Relaxed crystal structures

CsNa2AsS4 (I-42m), relaxed in r2SCAN+rVV10:
{"group": "I-42m", "cell": {"a": 7.171, "c": 8.624}, "sites": [["Cs", "2a", 0, 0, 0], ["Na", "4d", 0, 0.5, 0.25], ["As", "2b", 0, 0, 0.5], ["S", "8i", 0.1776, 0.1776, 0.3589]]}

GaAs (F-43m), relaxed in r2SCAN+rVV10:
{"group": "F-43m", "cell": {"a": 5.646}, "sites": [["Ga", "4a", 0, 0, 0], ["As", "4c", 0.25, 0.25, 0.25]]}

AlAs (F-43m), relaxed in r2SCAN+rVV10:
{"group": "F-43m", "cell": {"a": 5.665}, "sites": [["Al", "4a", 0, 0, 0], ["As", "4c", 0.25, 0.25, 0.25]]}

MgSiAs2 (I-42d), relaxed in r2SCAN+rVV10:
{"group": "I-42d", "cell": {"a": 5.907, "c": 10.635}, "sites": [["Mg", "4a", 0, 0, 0], ["Si", "4b", 0, 0, 0.5], ["As", "8d", 0.2864, 0.25, 0.125]]}

GaAlAs2 (P-4m2), relaxed in r2SCAN+rVV10:
{"group": "P-4m2", "cell": {"a": 4.001, "c": 5.652}, "sites": [["Al", "1a", 0, 0, 0], ["Ga", "1c", 0.5, 0.5, 0.5], ["As", "2g", 0, 0.5, 0.2495]]}

GaAlAs2 (P-4m2), relaxed in r2SCAN+rVV10:
{"group": "P-4m2", "cell": {"a": 4, "c": 11.306}, "sites": [["Al", "2g", 0, 0.5, 0.1253], ["Ga", "2g", 0, 0.5, 0.6246], ["As", "1a", 0, 0, 0], ["As", "2f", 0.5, 0.5, 0.2502], ["As", "1d", 0, 0, 0.5]]}

MgAl2SiAs4 (I-4), relaxed in r2SCAN+rVV10:
{"group": "I-4", "cell": {"a": 5.671, "c": 11.42}, "sites": [["Al", "2a", 0, 0, 0], ["Si", "2b", 0, 0, 0.5], ["Al", "2c", 0, 0.5, 0.25], ["Mg", "2d", 0, 0.5, 0.75], ["As", "8g", 0.2503, 0.2672, 0.1198]]}

MgAl2SiAs4 (I-42m), relaxed in r2SCAN+rVV10:
{"group": "I-42m", "cell": {"a": 5.765, "c": 11.051}, "sites": [["Mg", "2a", 0, 0, 0], ["Si", "2b", 0, 0, 0.5], ["Al", "4d", 0, 0.5, 0.25], ["As", "8i", 0.2672, 0.2672, 0.1259]]}

MgAl2GeAs4 (I-42m), relaxed in r2SCAN+rVV10:
{"group": "I-42m", "cell": {"a": 5.784, "c": 11.242}, "sites": [["Mg", "2a", 0, 0, 0], ["Ge", "2b", 0, 0, 0.5], ["Al", "4d", 0, 0.5, 0.25], ["As", "8i", 0.2614, 0.2614, 0.1285]]}

InAl3As4 (P-43m), relaxed in r2SCAN+rVV10:
{"group": "P-43m", "cell": {"a": 5.763}, "sites": [["In", "1a", 0, 0, 0], ["Al", "3c", 0, 0.5, 0.5], ["As", "4e", 0.2606, 0.2606, 0.2606]]}

InAl2As3 (Imm2), relaxed in r2SCAN+rVV10:
{"group": "Imm2", "cell": {"a": 12.294, "b": 4.096, "c": 5.798}, "sites": [["In", "2a", 0, 0, 0], ["Al", "4c", 0.3312, 0, 0.0013], ["As", "2b", 0, 0.5, 0.2786], ["As", "4c", 0.3249, 0.5, 0.238]]}

GaAlAs2 (R3m), relaxed in r2SCAN+rVV10:
{"group": "R3m", "cell": {"a": 3.999, "c": 39.178}, "sites": [["Al", "3a", 0, 0, 0], ["Al", "3a", 0, 0, 0.2498], ["Ga", "3a", 0, 0, 0.4999], ["Ga", "3a", 0, 0, 0.7502], ["As", "3a", 0, 0, 0.0626], ["As", "3a", 0, 0, 0.3125], ["As", "3a", 0, 0, 0.5625], ["As", "3a", 0, 0, 0.8125]]}

GaAlAs2 (P3m1), relaxed in r2SCAN+rVV10:
{"group": "P3m1", "cell": {"a": 4.001, "c": 19.576}, "sites": [["Al", "1a", 0, 0, 0], ["Al", "1b", "1/3", "2/3", 0.1672], ["Al", "1c", "2/3", "1/3", 0.3341], ["Ga", "1a", 0, 0, 0.5011], ["Ga", "1b", "1/3", "2/3", 0.6672], ["Ga", "1c", "2/3", "1/3", 0.8335], ["As", "1a", 0, 0, 0.1254], ["As", "1b", "1/3", "2/3", 0.2925], ["As", "1c", "2/3", "1/3", 0.4593], ["As", "1a", 0, 0, 0.6258], ["As", "1b", "1/3", "2/3", 0.792], ["As", "1c", "2/3", "1/3", 0.9587]]}
